Relaxed structures from a DFT study of the etch step (*N)2(*NH)SiF + HCl(g) → (*N)(*NH)SiClF + *NH (HCl breaking the Si-N back bond (to *N)) on β-Si3N4(0001) with 6.0 OH and 6.0 NH per nm²

They can include metastable forms, forms that only their symmetry keeps from distorting, and reference structures, such as a clean host or a free molecule. Many lattices were held, and may come from another functional. Learned potentials proposed many of the starting structures, and made any amorphous part.

A slab (1 Cl, 1 F, 36 H, 60 N, 8 O and 45 Si atoms), relaxed in r2SCAN+rVV10 with the first 60 atoms held:
151
Lattice="13.1581 0 0 -6.5791 11.3953 0 0 0 25" pbc="T T F"
H 10.907 0.976 6
H 6.859 1.361 6
H 1.971 1.461 6
H 4.328 4.775 6
H 0.28 5.159 6
H 8.55 5.26 6
H -2.251 8.573 6
H 6.859 8.958 6
H 1.971 9.058 6
H 4.546 1.866 6.36
H -0.657 2.727 6.36
H 9.269 3.005 6.359
H -2.033 5.664 6.36
H 5.922 6.525 6.36
H 2.689 6.803 6.359
H 4.546 9.463 6.36
H -0.657 10.323 6.36
H -3.89 10.602 6.359
N 8.772 0 7.197
Si 10.487 0.212 7.197
Si 7.731 1.379 7.197
Si 1.52 2.207 7.197
N -0.203 2.392 7.197
N 4.609 2.426 7.197
N 8.752 2.779 7.197
N 2.193 3.798 7.197
Si 3.908 4.011 7.197
Si 1.152 5.177 7.197
Si 8.099 6.006 7.197
N -1.97 6.225 7.197
N 6.376 6.191 7.197
N 2.173 6.577 7.197
N -4.386 7.597 7.197
Si -2.672 7.809 7.197
Si 7.731 8.975 7.197
Si 1.52 9.804 7.197
N -0.203 9.989 7.197
N 4.609 10.023 7.197
N -4.406 10.375 7.197
N 4.386 0 8.649
N 10.985 1.02 8.649
N 1.97 1.372 8.649
N 6.783 1.406 8.649
Si 5.059 1.591 8.649
Si -1.152 2.42 8.649
Si 9.251 3.586 8.649
N -2.193 3.799 8.649
N 4.406 4.818 8.649
N 0.203 5.205 8.649
N 8.549 5.171 8.649
Si -1.52 5.389 8.649
Si 5.427 6.218 8.649
Si 2.672 7.384 8.649
N 4.386 7.597 8.649
N -2.173 8.617 8.649
N 1.97 8.969 8.649
N 6.782 9.003 8.649
Si 5.059 9.188 8.649
Si -1.152 10.017 8.649
Si -3.908 11.183 8.649
N 8.772 0 10.115
Si 10.492 0.197 10.097
Si 7.741 1.39 10.097
Si 1.508 2.215 10.089
N -0.219 2.396 10.102
N 4.614 2.411 10.099
N 8.769 2.79 10.099
N 2.193 3.804 10.122
Si 3.914 3.998 10.095
Si 1.16 5.194 10.096
Si 8.085 6.007 10.098
N -1.965 6.206 10.1
N 6.358 6.191 10.099
N 2.185 6.592 10.099
N -4.384 7.595 10.112
Si -2.665 7.796 10.1
Si 7.739 8.983 10.097
Si 1.501 9.807 10.097
N -0.224 9.997 10.101
N 4.614 10.005 10.099
N -4.399 10.391 10.1
N 10.995 0.994 11.548
N 1.967 1.393 11.538
N 6.799 1.429 11.547
N 4.411 4.798 11.545
N 0.217 5.224 11.547
N 8.523 5.171 11.546
N -2.166 8.594 11.548
N 1.942 8.974 11.546
N 6.795 8.997 11.539
Si 5.079 1.585 11.56
Si -1.164 2.4 11.565
Si 9.245 3.603 11.565
Si -1.507 5.389 11.567
Si 5.417 6.207 11.563
Si 2.665 7.408 11.561
Si 5.082 9.183 11.563
Si -1.169 10.002 11.568
Si -3.919 11.196 11.568
N 4.383 0.003 11.664
N -2.189 3.796 11.67
N 4.384 7.596 11.661
N -4.453 10.341 12.939
Si 10.47 0.218 13.013
Si 7.732 1.357 13.013
Si 1.538 2.232 12.973
N -0.157 2.406 12.974
N 4.565 2.455 12.959
N 8.755 2.732 12.969
Si 3.895 4.028 13.009
Si 1.144 5.171 13.009
Si 8.117 6.014 13.014
N 6.409 6.206 12.972
N -2.01 6.252 12.968
N 2.174 6.537 12.965
Si -2.696 7.833 13.022
Si 7.726 8.956 13.012
Si 1.536 9.815 13.013
N -0.165 10.013 12.966
N 4.572 10.044 12.962
N 8.772 0 13.129
N 8.767 7.594 13.127
N 2.19 3.808 13.164
H 9.521 2.643 13.638
H -0.467 3.113 13.643
H -2.473 5.634 13.637
H 2.939 6.455 13.635
H 6.112 6.927 13.633
H 4.137 9.423 13.646
H 4.191 1.829 13.669
H -0.486 10.697 13.651
H -3.921 10.531 13.782
F 2.055 1.391 14.228
O 10.909 1.087 14.324
O 6.766 1.304 14.329
H 11.84 1.354 14.307
H 6.094 2.001 14.343
H 8.451 4.242 14.265
O 4.331 4.89 14.324
O 0.177 5.114 14.323
H 5.251 5.202 14.275
O 8.649 5.191 14.318
H -0.553 5.756 14.276
H 1.856 8.053 14.284
O -2.24 8.671 14.341
O 6.756 8.882 14.323
H -1.316 8.956 14.307
O 2.067 8.999 14.323
H 6.075 9.571 14.324
H 2.21 3.876 15.654
Cl 2.217 3.488 16.878

A slab (1 Cl, 1 F, 36 H, 60 N, 8 O and 45 Si atoms), relaxed in r2SCAN+rVV10 with the first 60 atoms held:
151
Lattice="13.1581 0 0 -6.5791 11.3953 0 0 0 25" pbc="T T F"
H 10.907 0.976 6
H 6.859 1.361 6
H 1.971 1.461 6
H 4.328 4.775 6
H 0.28 5.159 6
H 8.55 5.26 6
H -2.251 8.573 6
H 6.859 8.958 6
H 1.971 9.058 6
H 4.546 1.866 6.36
H -0.657 2.727 6.36
H 9.269 3.005 6.359
H -2.033 5.664 6.36
H 5.922 6.525 6.36
H 2.689 6.803 6.359
H 4.546 9.463 6.36
H -0.657 10.323 6.36
H -3.89 10.602 6.359
N 8.772 0 7.197
Si 10.487 0.212 7.197
Si 7.731 1.379 7.197
Si 1.52 2.207 7.197
N -0.203 2.392 7.197
N 4.609 2.426 7.197
N 8.752 2.779 7.197
N 2.193 3.798 7.197
Si 3.908 4.011 7.197
Si 1.152 5.177 7.197
Si 8.099 6.006 7.197
N -1.97 6.225 7.197
N 6.376 6.191 7.197
N 2.173 6.577 7.197
N -4.386 7.597 7.197
Si -2.672 7.809 7.197
Si 7.731 8.975 7.197
Si 1.52 9.804 7.197
N -0.203 9.989 7.197
N 4.609 10.023 7.197
N -4.406 10.375 7.197
N 4.386 0 8.649
N 10.985 1.02 8.649
N 1.97 1.372 8.649
N 6.783 1.406 8.649
Si 5.059 1.591 8.649
Si -1.152 2.42 8.649
Si 9.251 3.586 8.649
N -2.193 3.799 8.649
N 4.406 4.818 8.649
N 0.203 5.205 8.649
N 8.549 5.171 8.649
Si -1.52 5.389 8.649
Si 5.427 6.218 8.649
Si 2.672 7.384 8.649
N 4.386 7.597 8.649
N -2.173 8.617 8.649
N 1.97 8.969 8.649
N 6.782 9.003 8.649
Si 5.059 9.188 8.649
Si -1.152 10.017 8.649
Si -3.908 11.183 8.649
Si 10.488 0.201 10.102
Si 7.744 1.388 10.093
Si 1.502 2.212 10.089
N -0.218 2.394 10.1
N 4.616 2.414 10.097
N 8.76 2.792 10.096
Si 3.917 3.997 10.096
Si 1.158 5.199 10.098
Si 8.087 6.003 10.1
N -1.961 6.204 10.101
N 6.357 6.187 10.1
N 2.191 6.588 10.095
N -4.384 7.592 10.11
Si -2.665 7.794 10.1
Si 7.739 8.98 10.098
Si 1.502 9.811 10.093
N -0.223 9.99 10.1
N 4.619 10.011 10.1
N -4.397 10.389 10.099
N 2.19 11.394 10.098
N 2.193 3.806 10.175
N 10.971 1.002 11.547
N 2.018 1.402 11.522
N 6.8 1.422 11.54
Si 5.089 1.575 11.549
N 4.404 4.811 11.55
N 8.516 5.167 11.549
Si 2.682 7.422 11.543
N 1.945 8.971 11.535
N 6.8 8.996 11.542
Si -1.173 2.39 11.571
Si 9.236 3.594 11.569
N 0.211 5.22 11.551
Si -1.527 5.374 11.57
Si 5.422 6.231 11.564
N -2.167 8.587 11.55
Si 5.089 9.212 11.575
Si -1.16 9.987 11.571
Si -3.899 11.185 11.562
N 10.959 3.787 11.654
N 4.394 7.616 11.66
N -2.182 11.39 11.665
N -0.134 2.38 12.916
N 4.573 2.459 12.94
N 2.206 6.516 12.918
N -4.448 10.345 12.935
Si 10.476 0.249 13.047
Si 7.736 1.346 13.006
Si 1.503 2.13 12.97
N 8.736 2.738 12.977
Si 3.971 4.038 13.012
Si 1.09 5.248 13.016
Si 8.115 6.009 13.018
N -2.017 6.238 12.97
N 6.402 6.207 12.98
Si -2.698 7.82 13.024
Si 7.731 8.959 13.013
Si 1.547 9.812 13.004
N -0.161 9.983 12.972
N 4.596 10.078 12.973
N 8.764 7.59 13.119
N 2.188 11.384 13.079
N 2.185 3.802 13.34
H 9.516 2.608 13.633
H 6.115 6.941 13.632
H 4.238 1.836 13.67
H -2.461 5.618 13.651
H 2.91 6.521 13.653
H 4.23 9.456 13.692
H -0.476 10.676 13.653
H -3.907 10.523 13.775
H -0.489 2.614 13.876
F 2.172 1.369 14.194
O 10.753 1.16 14.328
O 6.765 1.264 14.321
H 8.495 4.232 14.254
H 5.26 5.222 14.318
O 8.637 5.192 14.324
O -2.244 8.66 14.34
O 6.783 8.877 14.338
H -1.321 8.954 14.295
O 2.085 9.009 14.322
H 6.176 2.018 14.435
H 2.126 3.777 14.376
O 4.356 4.862 14.356
O 0.264 5.262 14.392
H -0.561 5.766 14.395
H 1.757 8.106 14.409
H 6.202 9.639 14.463
H 11.547 1.441 14.903
Cl -0.312 2.364 15.889

A slab (1 Cl, 1 F, 36 H, 60 N, 8 O and 45 Si atoms), relaxed in r2SCAN+rVV10 with the first 60 atoms held:
151
Lattice="13.1581 0 0 -6.5791 11.3953 0 0 0 25" pbc="T T F"
H 10.907 0.976 6
H 6.859 1.361 6
H 1.971 1.461 6
H 4.328 4.775 6
H 0.28 5.159 6
H 8.55 5.26 6
H -2.251 8.573 6
H 6.859 8.958 6
H 1.971 9.058 6
H 4.546 1.866 6.36
H -0.657 2.727 6.36
H 9.269 3.005 6.359
H -2.033 5.664 6.36
H 5.922 6.525 6.36
H 2.689 6.803 6.359
H 4.546 9.463 6.36
H -0.657 10.323 6.36
H -3.89 10.602 6.359
N 8.772 0 7.197
Si 10.487 0.212 7.197
Si 7.731 1.379 7.197
Si 1.52 2.207 7.197
N -0.203 2.392 7.197
N 4.609 2.426 7.197
N 8.752 2.779 7.197
N 2.193 3.798 7.197
Si 3.908 4.011 7.197
Si 1.152 5.177 7.197
Si 8.099 6.006 7.197
N -1.97 6.225 7.197
N 6.376 6.191 7.197
N 2.173 6.577 7.197
N -4.386 7.597 7.197
Si -2.672 7.809 7.197
Si 7.731 8.975 7.197
Si 1.52 9.804 7.197
N -0.203 9.989 7.197
N 4.609 10.023 7.197
N -4.406 10.375 7.197
N 4.386 0 8.649
N 10.985 1.02 8.649
N 1.97 1.372 8.649
N 6.783 1.406 8.649
Si 5.059 1.591 8.649
Si -1.152 2.42 8.649
Si 9.251 3.586 8.649
N -2.193 3.799 8.649
N 4.406 4.818 8.649
N 0.203 5.205 8.649
N 8.549 5.171 8.649
Si -1.52 5.389 8.649
Si 5.427 6.218 8.649
Si 2.672 7.384 8.649
N 4.386 7.597 8.649
N -2.173 8.617 8.649
N 1.97 8.969 8.649
N 6.782 9.003 8.649
Si 5.059 9.188 8.649
Si -1.152 10.017 8.649
Si -3.908 11.183 8.649
Si 10.492 0.193 10.094
Si 7.75 1.379 10.088
Si 1.502 2.193 10.137
N -0.217 2.397 10.077
N 4.624 2.417 10.096
N 8.764 2.785 10.092
Si 3.913 3.996 10.094
Si 1.162 5.186 10.095
Si 8.087 6.009 10.097
N -1.958 6.209 10.1
N 6.357 6.19 10.099
N 2.187 6.585 10.095
N -4.381 7.596 10.113
Si -2.662 7.799 10.102
Si 7.745 8.99 10.097
Si 1.499 9.803 10.096
N -0.225 9.993 10.102
N 4.619 10.005 10.101
N -4.397 10.4 10.109
N 2.196 11.385 10.104
N 2.194 3.795 10.179
N 10.986 0.999 11.537
N 6.818 1.403 11.536
Si 5.106 1.585 11.546
Si -1.169 2.403 11.52
N 4.391 4.823 11.541
N 0.217 5.214 11.546
N 8.515 5.164 11.543
N 1.942 8.965 11.544
N 6.797 8.979 11.537
N 1.935 1.397 11.608
Si 9.238 3.596 11.555
N 10.956 3.793 11.638
Si -1.518 5.377 11.561
Si 5.42 6.227 11.561
Si 2.669 7.404 11.551
N -2.161 8.592 11.553
Si 5.089 9.193 11.566
Si -1.17 10.007 11.571
Si -3.923 11.215 11.588
N 4.389 0.013 11.666
N 4.383 7.607 11.669
N -0.138 2.473 12.852
N 4.689 2.505 12.938
N 2.188 6.49 12.933
N -4.45 10.309 12.936
Si 10.496 0.234 13.02
Si 7.748 1.342 13.004
N 8.756 2.729 12.964
Si 3.987 4.034 13.004
Si 1.101 5.18 13.011
Si 8.114 5.998 13.014
N -2.008 6.238 12.967
N 6.404 6.2 12.974
Si -2.693 7.822 13.022
Si 7.73 8.932 13.007
Si 1.547 9.814 13.008
N -0.158 10.01 12.969
N 4.603 10.061 12.971
N 8.771 7.572 13.128
N 2.215 11.387 13.114
Si 1.475 2.042 13.222
N 2.215 3.768 13.394
H 4.265 1.874 13.615
H 9.528 2.641 13.628
H -2.476 5.619 13.633
H 2.928 6.454 13.633
H 6.12 6.935 13.627
H -0.47 10.705 13.649
H -0.603 2.869 13.662
H 4.169 9.442 13.657
H -3.924 10.499 13.782
F 2.696 1.224 13.974
H 8.454 4.214 14.242
O 10.881 1.121 14.327
O 6.791 1.28 14.328
H 6.128 1.983 14.343
O 4.354 4.889 14.344
H 5.264 5.232 14.311
O 8.634 5.166 14.318
H -0.563 5.78 14.286
H 1.817 8.06 14.319
O -2.227 8.65 14.342
O 6.763 8.849 14.323
H -1.315 8.972 14.277
O 2.081 8.99 14.315
H 2.218 3.836 14.427
O 0.2 5.179 14.355
H 6.114 9.566 14.356
H 11.794 1.212 14.658
Cl 0.653 1.893 15.419

A slab (1 Cl, 1 F, 36 H, 60 N, 8 O and 45 Si atoms), relaxed in r2SCAN+rVV10 with the first 60 atoms held:
151
Lattice="13.1581 0 0 -6.5791 11.3953 0 0 0 25" pbc="T T F"
H 10.907 0.976 6
H 6.859 1.361 6
H 1.971 1.461 6
H 4.328 4.775 6
H 0.28 5.159 6
H 8.55 5.26 6
H -2.251 8.573 6
H 6.859 8.958 6
H 1.971 9.058 6
H 4.546 1.866 6.36
H -0.657 2.727 6.36
H 9.269 3.005 6.359
H -2.033 5.664 6.36
H 5.922 6.525 6.36
H 2.689 6.803 6.359
H 4.546 9.463 6.36
H -0.657 10.323 6.36
H -3.89 10.602 6.359
N 8.772 0 7.197
Si 10.487 0.212 7.197
Si 7.731 1.379 7.197
Si 1.52 2.207 7.197
N -0.203 2.392 7.197
N 4.609 2.426 7.197
N 8.752 2.779 7.197
N 2.193 3.798 7.197
Si 3.908 4.011 7.197
Si 1.152 5.177 7.197
Si 8.099 6.006 7.197
N -1.97 6.225 7.197
N 6.376 6.191 7.197
N 2.173 6.577 7.197
N -4.386 7.597 7.197
Si -2.672 7.809 7.197
Si 7.731 8.975 7.197
Si 1.52 9.804 7.197
N -0.203 9.989 7.197
N 4.609 10.023 7.197
N -4.406 10.375 7.197
N 4.386 0 8.649
N 10.985 1.02 8.649
N 1.97 1.372 8.649
N 6.783 1.406 8.649
Si 5.059 1.591 8.649
Si -1.152 2.42 8.649
Si 9.251 3.586 8.649
N -2.193 3.799 8.649
N 4.406 4.818 8.649
N 0.203 5.205 8.649
N 8.549 5.171 8.649
Si -1.52 5.389 8.649
Si 5.427 6.218 8.649
Si 2.672 7.384 8.649
N 4.386 7.597 8.649
N -2.173 8.617 8.649
N 1.97 8.969 8.649
N 6.782 9.003 8.649
Si 5.059 9.188 8.649
Si -1.152 10.017 8.649
Si -3.908 11.183 8.649
Si 10.492 0.193 10.094
Si 7.75 1.379 10.088
Si 1.502 2.193 10.136
N -0.216 2.397 10.076
N 4.624 2.417 10.097
N 8.764 2.784 10.092
Si 3.912 3.996 10.094
Si 1.162 5.187 10.095
Si 8.087 6.009 10.097
N -1.958 6.209 10.1
N 6.357 6.19 10.099
N 2.187 6.585 10.095
N -4.381 7.596 10.111
Si -2.662 7.799 10.102
Si 7.745 8.989 10.097
Si 1.499 9.803 10.096
N -0.225 9.993 10.102
N 4.62 10.005 10.1
N -4.397 10.4 10.109
N 2.196 11.384 10.103
N 2.194 3.795 10.179
N 10.986 1 11.536
N 6.818 1.403 11.536
Si 5.106 1.586 11.546
Si -1.169 2.403 11.52
N 4.391 4.823 11.541
N 0.216 5.213 11.546
N 8.515 5.164 11.542
N 1.941 8.965 11.544
N 6.797 8.977 11.537
N 1.936 1.397 11.607
Si 9.238 3.596 11.555
N 10.956 3.793 11.639
Si -1.518 5.377 11.562
Si 5.419 6.227 11.56
Si 2.669 7.404 11.552
N -2.161 8.593 11.553
Si 5.09 9.193 11.567
Si -1.169 10.007 11.572
Si -3.923 11.215 11.587
N 4.389 0.013 11.667
N 4.383 7.607 11.668
N -0.136 2.476 12.85
N 4.692 2.507 12.938
N 2.186 6.49 12.932
N -4.453 10.311 12.937
Si 10.496 0.234 13.019
Si 7.748 1.342 13.004
N 8.755 2.73 12.964
Si 3.987 4.035 13.005
Si 1.101 5.179 13.01
Si 8.115 5.997 13.013
N -2.007 6.238 12.968
N 6.404 6.198 12.974
Si -2.694 7.822 13.022
Si 7.73 8.932 13.007
Si 1.548 9.814 13.008
N -0.157 10.009 12.97
N 4.603 10.063 12.968
N 8.771 7.572 13.124
N 2.214 11.387 13.112
Si 1.476 2.04 13.218
N 2.215 3.766 13.394
H 4.268 1.876 13.616
H 9.528 2.641 13.628
H -2.475 5.62 13.633
H 2.921 6.462 13.638
H 6.117 6.928 13.63
H -0.468 10.706 13.649
H -0.601 2.869 13.662
H 4.194 9.444 13.668
H -3.925 10.5 13.782
F 2.699 1.226 13.973
H 8.455 4.214 14.239
O 10.881 1.121 14.326
O 6.791 1.28 14.327
H 6.127 1.983 14.341
O 4.352 4.888 14.346
H 5.263 5.228 14.319
O 8.634 5.166 14.316
H -0.562 5.778 14.288
H 1.801 8.07 14.341
O -2.229 8.652 14.341
O 6.767 8.843 14.327
H -1.318 8.979 14.274
O 2.082 8.994 14.318
H 2.219 3.834 14.427
O 0.201 5.177 14.355
H 6.154 9.585 14.407
H 11.795 1.212 14.657
Cl 0.646 1.871 15.416

A slab (1 Cl, 1 F, 36 H, 60 N, 8 O and 45 Si atoms), relaxed in r2SCAN+rVV10 with the first 60 atoms held:
151
Lattice="13.1581 0 0 -6.5791 11.3953 0 0 0 25" pbc="T T F"
H 10.907 0.976 6
H 6.859 1.361 6
H 1.971 1.461 6
H 4.328 4.775 6
H 0.28 5.159 6
H 8.55 5.26 6
H -2.251 8.573 6
H 6.859 8.958 6
H 1.971 9.058 6
H 4.546 1.866 6.36
H -0.657 2.727 6.36
H 9.269 3.005 6.359
H -2.033 5.664 6.36
H 5.922 6.525 6.36
H 2.689 6.803 6.359
H 4.546 9.463 6.36
H -0.657 10.323 6.36
H -3.89 10.602 6.359
N 8.772 0 7.197
Si 10.487 0.212 7.197
Si 7.731 1.379 7.197
Si 1.52 2.207 7.197
N -0.203 2.392 7.197
N 4.609 2.426 7.197
N 8.752 2.779 7.197
N 2.193 3.798 7.197
Si 3.908 4.011 7.197
Si 1.152 5.177 7.197
Si 8.099 6.006 7.197
N -1.97 6.225 7.197
N 6.376 6.191 7.197
N 2.173 6.577 7.197
N -4.386 7.597 7.197
Si -2.672 7.809 7.197
Si 7.731 8.975 7.197
Si 1.52 9.804 7.197
N -0.203 9.989 7.197
N 4.609 10.023 7.197
N -4.406 10.375 7.197
N 4.386 0 8.649
N 10.985 1.02 8.649
N 1.97 1.372 8.649
N 6.783 1.406 8.649
Si 5.059 1.591 8.649
Si -1.152 2.42 8.649
Si 9.251 3.586 8.649
N -2.193 3.799 8.649
N 4.406 4.818 8.649
N 0.203 5.205 8.649
N 8.549 5.171 8.649
Si -1.52 5.389 8.649
Si 5.427 6.218 8.649
Si 2.672 7.384 8.649
N 4.386 7.597 8.649
N -2.173 8.617 8.649
N 1.97 8.969 8.649
N 6.782 9.003 8.649
Si 5.059 9.188 8.649
Si -1.152 10.017 8.649
Si -3.908 11.183 8.649
N 8.761 0.013 10.092
Si 10.475 0.212 10.089
Si 7.74 1.406 10.095
Si 1.495 2.191 10.144
N -0.225 2.397 10.107
N 4.596 2.409 10.093
N 8.769 2.807 10.11
Si 3.905 4.006 10.111
Si 1.159 5.184 10.116
Si 8.087 5.995 10.094
N -1.953 6.206 10.111
N 6.364 6.201 10.094
N 2.188 6.589 10.1
N 8.775 7.577 10.111
Si -2.665 7.791 10.093
Si 7.737 8.95 10.082
Si 1.508 9.821 10.086
N -0.217 9.997 10.092
N 4.61 10.025 10.089
N -4.341 10.304 10.064
N 2.19 3.783 10.166
N 10.931 1.033 11.528
N 1.867 1.217 11.529
N 6.788 1.447 11.533
N 8.556 5.192 11.548
N -2.182 8.628 11.534
N 1.947 8.999 11.531
N 6.789 9.039 11.524
Si -3.852 11.147 11.467
Si 5.077 1.61 11.556
Si -1.149 2.38 11.578
Si 9.264 3.609 11.583
N 4.411 4.83 11.55
N 0.233 5.232 11.578
Si -1.486 5.391 11.587
Si 5.416 6.238 11.552
Si 2.665 7.436 11.55
Si 5.062 9.224 11.561
Si -1.138 10.003 11.558
N -2.161 3.793 11.719
N 4.388 7.629 11.652
N -2.174 11.393 11.664
N -0.099 2.172 12.942
N 4.582 2.477 12.942
N 6.448 6.272 12.925
N 4.581 10.125 12.936
Si 10.417 0.263 12.997
Si 7.702 1.384 13.009
N 8.724 2.767 12.987
Si 3.958 4.074 13.049
Si 8.144 6.081 12.983
N -2.018 6.287 12.968
N 2.156 6.626 12.966
Si -2.679 7.867 13.008
Si 7.659 8.978 13.007
Si 1.541 9.826 13.006
N -0.169 9.999 12.97
N -4.62 10.553 12.991
N 8.725 0.022 13.082
Si 1.186 1.055 13.148
Si 1.152 5.234 13.065
N -4.378 7.688 13.082
N 2.284 4.01 13.338
H 4.048 1.865 13.553
H 2.931 6.527 13.621
H -0.466 10.726 13.624
H 9.478 2.667 13.67
H -2.462 5.673 13.653
H 6.084 6.883 13.655
H 4.381 9.526 13.733
H -0.585 2.435 13.795
H -3.938 10.528 13.76
F 2.398 1.465 14.146
H 2.024 3.37 14.074
H 5.971 1.95 14.212
O 10.742 1.18 14.308
O 6.711 1.322 14.304
H 8.474 4.331 14.252
O 4.569 4.864 14.345
H 5.513 5.061 14.276
O 8.66 5.285 14.312
H -0.587 5.811 14.272
H 1.884 8.088 14.273
O -2.277 8.764 14.306
O 6.716 8.841 14.316
O 2.066 9.041 14.331
H -1.352 9.06 14.275
O 0.16 5.199 14.355
H 11.55 0.938 14.804
H 6.493 9.685 14.756
Cl 0.257 0.3 15.188

A slab (1 Cl, 1 F, 36 H, 60 N, 8 O and 45 Si atoms), relaxed in r2SCAN+rVV10 with the first 60 atoms held:
151
Lattice="13.1581 0 0 -6.5791 11.3953 0 0 0 25" pbc="T T F"
H 10.907 0.976 6
H 6.859 1.361 6
H 1.971 1.461 6
H 4.328 4.775 6
H 0.28 5.159 6
H 8.55 5.26 6
H -2.251 8.573 6
H 6.859 8.958 6
H 1.971 9.058 6
H 4.546 1.866 6.36
H -0.657 2.727 6.36
H 9.269 3.005 6.359
H -2.033 5.664 6.36
H 5.922 6.525 6.36
H 2.689 6.803 6.359
H 4.546 9.463 6.36
H -0.657 10.323 6.36
H -3.89 10.602 6.359
N 8.772 0 7.197
Si 10.487 0.212 7.197
Si 7.731 1.379 7.197
Si 1.52 2.207 7.197
N -0.203 2.392 7.197
N 4.609 2.426 7.197
N 8.752 2.779 7.197
N 2.193 3.798 7.197
Si 3.908 4.011 7.197
Si 1.152 5.177 7.197
Si 8.099 6.006 7.197
N -1.97 6.225 7.197
N 6.376 6.191 7.197
N 2.173 6.577 7.197
N -4.386 7.597 7.197
Si -2.672 7.809 7.197
Si 7.731 8.975 7.197
Si 1.52 9.804 7.197
N -0.203 9.989 7.197
N 4.609 10.023 7.197
N -4.406 10.375 7.197
N 4.386 0 8.649
N 10.985 1.02 8.649
N 1.97 1.372 8.649
N 6.783 1.406 8.649
Si 5.059 1.591 8.649
Si -1.152 2.42 8.649
Si 9.251 3.586 8.649
N -2.193 3.799 8.649
N 4.406 4.818 8.649
N 0.203 5.205 8.649
N 8.549 5.171 8.649
Si -1.52 5.389 8.649
Si 5.427 6.218 8.649
Si 2.672 7.384 8.649
N 4.386 7.597 8.649
N -2.173 8.617 8.649
N 1.97 8.969 8.649
N 6.782 9.003 8.649
Si 5.059 9.188 8.649
Si -1.152 10.017 8.649
Si -3.908 11.183 8.649
Si 10.487 0.201 10.099
Si 7.741 1.391 10.095
Si 1.51 2.216 10.089
N -0.218 2.388 10.102
N 4.618 2.414 10.097
N 8.768 2.791 10.1
N 2.193 3.805 10.113
Si 3.914 3.999 10.096
Si 1.158 5.193 10.099
Si 8.086 6.007 10.099
N -1.967 6.203 10.101
N 6.359 6.196 10.099
N 2.186 6.59 10.098
N -4.384 7.596 10.122
Si -2.662 7.794 10.101
Si 7.74 8.985 10.096
Si 1.501 9.806 10.095
N -0.224 9.993 10.101
N 4.611 10.007 10.1
N -4.397 10.389 10.099
N 2.19 11.394 10.112
N 1.988 1.398 11.53
N 6.803 1.43 11.546
N 4.418 4.796 11.546
N 0.218 5.227 11.55
N 1.941 8.97 11.545
N 6.792 9.009 11.543
N 10.986 0.99 11.555
Si 5.083 1.59 11.559
Si -1.155 2.389 11.574
Si 9.251 3.602 11.565
N 8.524 5.172 11.551
Si -1.503 5.381 11.568
Si 5.415 6.206 11.56
Si 2.659 7.4 11.562
N -2.165 8.592 11.552
Si 5.074 9.181 11.556
Si -1.17 10.002 11.566
Si -3.91 11.204 11.56
N 4.39 0.006 11.657
N -2.185 3.788 11.668
N 4.381 7.597 11.662
N -0.131 2.37 12.948
N -4.429 10.341 12.932
Si 10.474 0.22 13.024
Si 7.737 1.352 13.008
Si 1.552 2.233 12.97
N 4.582 2.456 12.965
N 8.761 2.729 12.97
Si 3.897 4.029 13.014
Si 1.142 5.156 13.021
Si 8.117 6.017 13.017
N -2.024 6.245 12.962
N 6.412 6.219 12.966
N 2.175 6.53 12.967
Si -2.693 7.829 13.026
Si 7.739 8.968 13.002
Si 1.528 9.812 13.007
N -0.172 10.015 12.97
N 4.573 10.027 12.99
N 2.201 3.807 13.137
N 2.193 11.386 13.111
N 8.764 7.602 13.154
H 9.52 2.661 13.649
H -2.467 5.624 13.642
H 2.944 6.439 13.632
H 6.102 6.926 13.634
H 4.027 9.409 13.598
H -0.482 10.718 13.642
H 4.173 1.829 13.654
H -0.546 2.832 13.753
H -3.885 10.529 13.768
H 5.909 9.507 14.022
F 2.106 1.402 14.219
H 5.271 5.202 14.248
H 1.875 8.037 14.245
O 10.88 1.102 14.331
O 6.766 1.307 14.32
H 6.067 1.979 14.277
H 8.436 4.237 14.253
O 4.351 4.894 14.321
O 0.181 5.127 14.335
O 8.631 5.187 14.325
H -0.545 5.768 14.276
O -2.225 8.664 14.342
H -1.307 8.972 14.277
O 2.071 8.988 14.308
O 6.713 8.991 14.292
H 11.663 0.85 14.847
H 6.864 10.247 15.588
Cl 6.616 11.304 16.322
